Relaxed point defects in SbLiAlCu3O6 (P6322)

Each is one defect in a periodic cell, named by the atoms that it adds and removes. Nearby atoms may have rearranged, and its site needn't be the most stable one. Unless it was free, the lattice is the bulk crystal's, which may come from another functional.

One O vacancy (Al8Cu24Li8O47Sb8), loosely relaxed in r2SCAN:
95
Lattice="10.3197 0 0 5.1598 8.9371 0 0 0 11.4524" pbc="T T T"
Cu 4.258 1.489 0.02
Cu 1.737 2.916 0.021
Cu 6.875 2.978 0.009
Cu 4.306 4.471 0.016
Cu 9.449 4.464 0
Cu 6.877 5.975 0.012
Cu 9.45 7.439 0.02
Cu 6.514 8.934 0.177
O 6.852 0.129 1.822
O 9.303 1.502 1.766
O 9.447 4.599 1.844
O 11.92 5.871 1.831
O 4.34 7.29 1.794
O 4.135 1.366 1.863
O 1.909 2.909 1.872
O 6.978 2.921 1.854
O 4.307 4.578 1.857
O 6.793 5.873 1.851
O 9.563 7.381 1.864
Sb 5.29 8.934 2.557
Al 7.785 1.462 2.851
Li 5.207 3.008 2.888
Li 10.329 2.95 2.869
Sb 7.744 4.45 2.861
Sb 2.602 4.507 2.857
Al 10.326 5.939 2.868
Al 5.171 5.977 2.868
Li 12.973 7.486 2.879
Sb 10.333 8.917 2.857
Al 2.685 1.619 3.026
Li 7.784 7.344 3.069
O 8.768 0.141 3.766
O 1.051 1.387 3.802
O 5.932 7.417 3.814
O 3.44 0.127 3.877
O 6.151 1.371 3.886
O 8.478 2.916 3.882
O 3.397 3.011 3.936
O 6.054 4.616 3.895
O 11.222 4.595 3.881
O 8.733 5.836 3.908
O 3.561 5.89 3.891
O 11.053 7.382 3.885
Cu 13.902 8.915 5.622
Cu 0.872 1.434 5.664
Cu 6.012 1.481 5.728
Cu 8.592 2.986 5.718
Cu 6.027 4.472 5.737
Cu 11.2 4.465 5.728
Cu 3.441 5.953 5.728
Cu 11.157 7.443 5.726
Cu 6.034 7.514 5.67
Cu 8.553 8.922 5.743
Cu 3.48 3.041 5.773
Cu 8.606 5.946 5.751
O 11.053 1.543 7.531
O 6.143 7.55 7.545
O 13.792 8.788 7.496
O 5.872 1.551 7.572
O 3.541 3.061 7.608
O 8.698 3.082 7.556
O 6.028 4.339 7.582
O 11.197 4.331 7.573
O 8.465 6.026 7.591
O 13.617 5.999 7.565
O 11.268 7.539 7.565
O 8.593 8.817 7.599
Li 7.735 1.494 8.537
Sb 5.147 0.008 8.599
Sb 10.314 0.004 8.564
Li 2.564 1.493 8.627
Al 5.154 2.985 8.61
Al 10.312 2.978 8.567
Sb 7.734 4.477 8.597
Sb 12.889 4.471 8.612
Li 5.15 5.967 8.568
Li 10.308 5.963 8.593
Al 7.719 7.465 8.626
Al 12.895 7.455 8.551
O 4.427 1.546 9.634
O 9.558 1.548 9.559
O 6.767 3.069 9.618
O 11.912 3.059 9.625
O 4.275 4.342 9.629
O 9.437 4.331 9.61
O 6.991 6.017 9.621
O 12.154 6.024 9.604
O 9.339 7.546 9.633
O 14.492 7.534 9.57
O 12.028 8.81 9.585
O 6.797 8.793 9.688
Cu 9.41 1.567 11.393
Cu 12.036 5.985 11.445
Cu 4.262 7.351 11.409
Cu 12.036 8.93 11.431

One O vacancy (Al8Cu24Li8O47Sb8), loosely relaxed in HSE06:
95
Lattice="10.3197 0 0 5.1598 8.9371 0 0 0 11.4524" pbc="T T T"
Cu 4.264 1.476 0.025
Cu 1.738 2.946 0.024
Cu 6.871 2.988 0.01
Cu 4.296 4.465 0.019
Cu 9.448 4.467 0.002
Cu 6.884 5.961 0.009
Cu 9.44 7.455 0.024
Cu 6.55 8.917 0.2
O 6.835 0.134 1.825
O 9.306 1.486 1.762
O 11.924 5.856 1.838
O 4.348 7.298 1.789
O 4.136 1.353 1.874
O 1.927 2.92 1.878
O 6.982 2.932 1.86
O 4.295 4.579 1.866
O 9.434 4.604 1.85
O 6.8 5.86 1.851
O 9.57 7.394 1.871
Sb 5.29 8.935 2.554
Al 7.787 1.464 2.843
Li 10.33 2.946 2.863
Li 5.209 3.01 2.893
Sb 2.603 4.508 2.862
Sb 7.744 4.451 2.862
Al 10.326 5.939 2.868
Al 5.173 5.98 2.86
Li 12.979 7.488 2.87
Sb 10.335 8.918 2.862
Al 2.688 1.619 3.031
Li 7.783 7.342 3.075
O 8.787 0.145 3.749
O 1.053 1.366 3.79
O 5.926 7.43 3.799
O 3.459 0.129 3.878
O 6.151 1.357 3.884
O 8.47 2.924 3.876
O 3.385 3.016 3.94
O 6.066 4.621 3.891
O 11.234 4.597 3.88
O 8.727 5.827 3.905
O 3.561 5.882 3.888
O 11.048 7.39 3.882
Cu 13.883 8.921 5.613
Cu 0.875 1.446 5.661
Cu 6.019 1.472 5.731
Cu 8.591 2.986 5.718
Cu 6.033 4.478 5.737
Cu 11.2 4.463 5.73
Cu 3.438 5.954 5.729
Cu 6.03 7.498 5.665
Cu 11.165 7.453 5.727
Cu 8.578 8.931 5.746
Cu 3.47 3.035 5.781
Cu 8.603 5.94 5.751
O 11.043 1.535 7.531
O 6.141 7.563 7.543
O 13.805 8.783 7.491
O 5.861 1.54 7.578
O 3.535 3.072 7.618
O 8.692 3.095 7.559
O 6.039 4.336 7.585
O 11.207 4.327 7.579
O 8.456 6.017 7.595
O 13.605 5.988 7.569
O 11.261 7.552 7.57
O 8.606 8.817 7.604
Li 7.734 1.492 8.536
Al 12.893 7.456 8.549
Sb 5.145 0.008 8.602
Sb 10.315 0.005 8.558
Li 2.562 1.492 8.631
Al 5.153 2.986 8.613
Al 10.309 2.978 8.567
Sb 7.733 4.477 8.597
Sb 12.886 4.472 8.615
Li 5.149 5.967 8.567
Li 10.305 5.964 8.596
Al 7.718 7.466 8.625
O 9.566 1.537 9.55
O 4.438 1.537 9.635
O 6.769 3.083 9.613
O 11.913 3.073 9.623
O 4.259 4.339 9.628
O 9.421 4.328 9.608
O 7 6.008 9.615
O 12.159 6.015 9.602
O 14.493 7.548 9.559
O 9.34 7.561 9.632
O 12.014 8.806 9.581
O 6.783 8.787 9.685
Cu 9.402 1.552 11.386
Cu 12.034 5.966 11.447
Cu 14.57 7.366 11.401
Cu 12.029 8.933 11.431
